Relaxed structures: CsCuF3

Films of CsCuF3 with (100) faces were cut to different thicknesses. Each has the bulk's composition, and bare surfaces. Indices refer to the conventional cell of the ordered crystal (P4/mbm). The in-plane lattice was held at the bulk's, and all atoms relaxed.

CsCuF3 (P4/mbm), spin-polarized, relaxed in r2SCAN+rVV10:
{"group": "P4/mbm", "cell": {"a": 6.279, "c": 3.972}, "sites": [["Cs", "2a", 0, 0, 0], ["Cu", "2c", 0, 0.5, 0.5], ["F", "2d", 0, 0.5, 0], ["F", "4h", 0.2096, 0.7096, 0.5]]}

The (100) surface of CsCuF3 (P4/mbm), 6.4 Å film, spin-polarized, relaxed in r2SCAN:
10
Lattice="6.3976 0 0 0 3.971 0 0 0 18.82" pbc="T T F"
F 4.531 1.986 6.72
Cs 6.387 0 7.626
Cu 3.281 1.986 8.041
F 3.187 0 8.051
F 1.806 1.986 9.202
F 5.005 1.986 9.618
F 6.386 0 10.769
Cu 0.082 1.986 10.78
Cs 3.188 0 11.194
F 1.333 1.986 12.1

The (100) surface of CsCuF3 (P4/mbm), 6.4 Å film, spin-polarized, relaxed in PBEsol (doubtful):
10
Lattice="6.4435 0 0 0 3.9153 0 0 0 18.82" pbc="T T F"
F 4.595 1.958 6.714
Cs 6.393 0 7.717
Cu 3.271 1.958 7.943
F 3.227 0 7.953
F 1.845 1.958 9.11
F 5.067 1.958 9.71
F 0.005 0 10.867
Cu 0.049 1.958 10.877
Cs 3.171 0 11.103
F 1.373 1.958 12.106

The (100) surface of CsCuF3 (P4/mbm), 6.4 Å film, spin-polarized, relaxed in r2SCAN+rVV10:
10
Lattice="6.2799 0 0 0 3.972 0 0 0 18.82" pbc="T T F"
F 4.446 1.986 6.708
Cs 0.002 0 7.629
Cu 3.222 1.986 8.05
F 3.126 0 8.063
F 1.764 1.986 9.23
F 4.904 1.986 9.59
F 6.266 0 10.757
Cu 0.082 1.986 10.77
Cs 3.141 0 11.191
F 1.306 1.986 12.112

The (100) surface of CsCuF3 (P4/mbm), 9.7 Å film, spin-polarized, relaxed in r2SCAN:
15
Lattice="6.3976 0 0 0 3.971 0 0 0 22.0418" pbc="T T F"
F 4.599 1.986 6.725
Cs 0.028 0 7.703
F 3.207 0 7.963
Cu 3.302 1.986 7.988
F 1.845 1.986 9.16
F 5.107 1.986 9.674
F 0 0 11.021
Cs 3.199 0 11.021
Cu 0 1.986 11.021
F 1.29 1.986 12.368
F 4.553 1.986 12.882
F 3.191 0 14.079
Cu 3.096 1.986 14.054
Cs 6.37 0 14.339
F 1.798 1.986 15.317

The (100) surface of CsCuF3 (P4/mbm), 9.7 Å film, spin-polarized, relaxed in PBEsol (doubtful):
15
Lattice="6.4435 0 0 0 3.9153 0 0 0 22.0418" pbc="T T F"
F 4.668 1.958 6.702
Cs 0.015 0 7.749
F 3.285 0 7.904
Cu 3.331 1.958 7.909
F 1.909 1.958 9.073
F 5.16 1.958 9.698
F 0 0 11.021
Cs 3.222 0 11.021
Cu 0 1.958 11.021
F 1.283 1.958 12.344
F 4.535 1.958 12.969
F 3.159 0 14.138
Cu 3.112 1.958 14.133
Cs 6.429 0 14.293
F 1.775 1.958 15.34

The (100) surface of CsCuF3 (P4/mbm), 9.7 Å film, spin-polarized, relaxed in r2SCAN+rVV10:
15
Lattice="6.2799 0 0 0 3.972 0 0 0 22.0418" pbc="T T F"
F 4.469 1.986 6.748
Cs 0 0 7.731
F 3.108 0 8.009
Cu 3.205 1.986 8.04
F 1.757 1.986 9.227
F 4.987 1.986 9.667
F 0 0 11.021
Cs 3.14 0 11.021
Cu 0 1.986 11.021
F 1.293 1.986 12.375
F 4.523 1.986 12.814
F 3.171 0 14.033
Cu 3.075 1.986 14.001
Cs 0 0 14.311
F 1.811 1.986 15.294

The (100) surface of CsCuF3 (P4/mbm), 12.9 Å film, spin-polarized, relaxed in r2SCAN:
20
Lattice="6.3976 0 0 0 3.971 0 0 0 25.2637" pbc="T T F"
F 4.51 1.986 6.731
Cs 6.377 0 7.639
F 3.159 0 8.027
Cu 3.252 1.986 8.04
F 1.785 1.986 9.211
F 5.085 1.986 9.601
F 0.012 0 10.893
Cu 0.067 1.986 10.861
Cs 3.242 0 11.127
F 1.298 1.986 12.247
F 4.497 1.986 13.016
Cs 0.044 0 14.136
F 3.211 0 14.37
Cu 3.266 1.986 14.402
F 1.887 1.986 15.662
F 4.984 1.986 16.053
F 6.358 0 17.237
Cu 0.054 1.986 17.224
Cs 3.178 0 17.624
F 1.312 1.986 18.533

The (100) surface of CsCuF3 (P4/mbm), 12.9 Å film, spin-polarized, relaxed in PBEsol (doubtful):
20
Lattice="6.4435 0 0 0 3.9153 0 0 0 25.2637" pbc="T T F"
F 4.607 1.958 6.711
Cs 6.414 0 7.734
F 3.234 0 7.926
Cu 3.281 1.958 7.931
F 1.858 1.958 9.094
F 5.131 1.958 9.679
F 6.433 0 10.973
Cu 6.44 1.958 10.976
Cs 3.207 0 11.06
F 1.277 1.958 12.299
F 4.498 1.958 12.965
Cs 6.429 0 14.204
F 3.212 0 14.291
Cu 3.218 1.958 14.288
F 1.909 1.958 15.585
F 5.08 1.958 16.169
F 0.013 0 17.338
Cu 0.059 1.958 17.332
Cs 3.192 0 17.53
F 1.385 1.958 18.552

The (100) surface of CsCuF3 (P4/mbm), 12.9 Å film, spin-polarized, relaxed in r2SCAN+rVV10:
20
Lattice="6.2799 0 0 0 3.972 0 0 0 25.2637" pbc="T T F"
F 4.429 1.986 6.778
Cs 6.271 0 7.706
F 3.1 0 8.088
Cu 3.195 1.986 8.106
F 1.735 1.986 9.286
F 4.976 1.986 9.641
F 0.013 0 10.942
Cu 0.061 1.986 10.92
Cs 3.179 0 11.143
F 1.301 1.986 12.303
F 4.441 1.986 12.961
Cs 0.039 0 14.12
F 3.153 0 14.322
Cu 3.201 1.986 14.344
F 1.837 1.986 15.623
F 4.875 1.986 15.978
F 6.24 0 17.176
Cu 0.055 1.986 17.158
Cs 3.131 0 17.558
F 1.289 1.986 18.486
